Relaxed point defects in ZnOH2 (P21)

Each is one defect in a periodic cell, named by the atoms that it adds and removes. Nearby atoms may have rearranged, and its site needn't be the most stable one. Unless it was free, the lattice is the bulk crystal's, which may come from another functional.

One Zn vacancy (H64O32Zn31), relaxed in r2SCAN+rVV10:
127
Lattice="-9.2125 0 7.1654 -8.912 9.7977 14.7766 8.912 9.7977 -14.7766" pbc="T T T"
O 4.951 10.278 -8.658
H 4.304 10.414 -7.927
O 2.819 10.666 -6.951
H 3.195 6.398 -6.513
H 3.028 11.354 -6.285
Zn 2.219 8.966 -6.224
H -0.69 12.345 -5.186
H 1.397 9.041 -4.824
Zn -0.039 8.235 -4.509
H 0.245 11.721 -4.154
H 0.537 6.803 -3.859
H -1.005 9.195 -3.592
Zn -0.437 10.738 -3.123
Zn -0.422 5.823 -2.961
H -1.786 6.695 -2.558
H -1.871 11.524 -2.606
O 0.797 15.169 -1.601
O 0.574 10.338 -1.463
O 0.558 5.383 -1.312
Zn -2.646 11.384 -1.194
Zn -2.553 6.519 -1.137
H -3.66 13.641 -0.972
H 0.015 15.216 -0.999
H -3.54 8.826 -0.906
H -0.108 10.42 -0.757
H -0.134 5.497 -0.616
O -3.196 8.132 -0.296
O -3.378 12.967 -0.317
O -1.451 15.362 -0.024
O -1.558 10.585 0.249
O -1.554 5.669 0.353
H -4.694 7.95 0.568
H -1.169 16.075 0.593
H -5.125 13.046 0.684
H -1.346 1.362 0.793
H -1.255 11.3 0.854
H -1.242 6.375 0.967
Zn -2.235 13.878 0.99
Zn -2.17 8.987 1.148
Zn -2.277 4.093 1.203
O -5.386 7.885 1.269
O -5.689 12.99 1.48
H -2.981 18.998 2.297
H -3.058 14.238 2.372
H -3.017 4.29 2.626
H -2.966 9.193 2.561
Zn -4.356 18.221 2.802
Zn -4.466 3.466 2.922
Zn -4.398 8.398 2.879
Zn -4.397 13.38 2.9
H -3.86 11.921 3.498
H -3.834 16.812 3.538
H -5.478 4.551 3.646
H -3.926 6.985 3.62
H -5.408 9.469 3.626
H -3.955 2.1 3.691
H -5.345 14.38 3.821
Zn -4.862 10.879 4.322
Zn -4.951 5.935 4.392
Zn -4.78 15.804 4.443
Zn -4.936 1.045 4.522
H -6.259 11.725 4.678
H -6.323 6.775 4.794
H -6.104 16.739 4.828
H -6.264 1.959 5
O -3.879 5.383 5.938
O -3.839 10.328 5.901
Zn -7.075 11.45 6.069
O -3.831 15.234 6.064
Zn -7.094 6.519 6.211
Zn -6.977 16.374 6.16
Zn -7.106 1.753 6.402
H -8.04 8.862 6.367
H -7.916 13.746 6.355
H -7.952 18.681 6.412
H -4.527 10.378 6.61
H -8.131 3.989 6.688
H -4.469 5.532 6.703
H -4.536 15.302 6.752
O -7.731 8.174 7.005
O -7.685 13.041 7.004
O -7.668 17.967 7.026
O -7.854 3.316 7.358
O -5.979 10.626 7.494
O -6.016 15.5 7.634
O -6.134 5.735 7.728
H -9.183 12.876 7.917
H -9.117 17.678 7.912
H -9.137 7.955 7.982
H -9.124 3.005 8.127
H -5.7 11.321 8.131
H -5.763 6.472 8.263
Zn -6.663 9.059 8.395
Zn -6.676 13.874 8.465
O -9.868 12.803 8.624
O -9.839 17.552 8.575
O -9.956 2.832 8.705
O -9.798 7.887 8.716
Zn -6.96 4.36 8.845
H -7.451 9.452 9.766
H -7.493 14.141 9.855
H -8.027 4.882 10.093
Zn -8.773 8.553 10.247
Zn -8.865 13.273 10.235
H -8.266 11.883 10.929
H -8.093 7.352 11.136
H -9.819 9.497 11.104
H -9.879 14.209 11.143
Zn -8.764 5.857 11.395
H -10.459 6.047 11.818
Zn -9.264 10.907 11.799
H -10.661 11.763 12.146
Zn -11.367 6.344 13.238
O -8.298 10.423 13.431
Zn -11.512 11.441 13.502
H -12.317 8.714 13.558
H -12.411 13.747 13.859
O -11.973 7.991 14.124
H -9.036 10.399 14.091
O -12.101 13.036 14.468
O -10.509 10.492 14.903
H -13.632 7.971 15.223
H -13.608 12.845 15.355
Zn -11.103 8.811 15.684
O -14.283 7.958 15.953
O -14.308 12.778 16.046
H -14.244 9.469 18.436
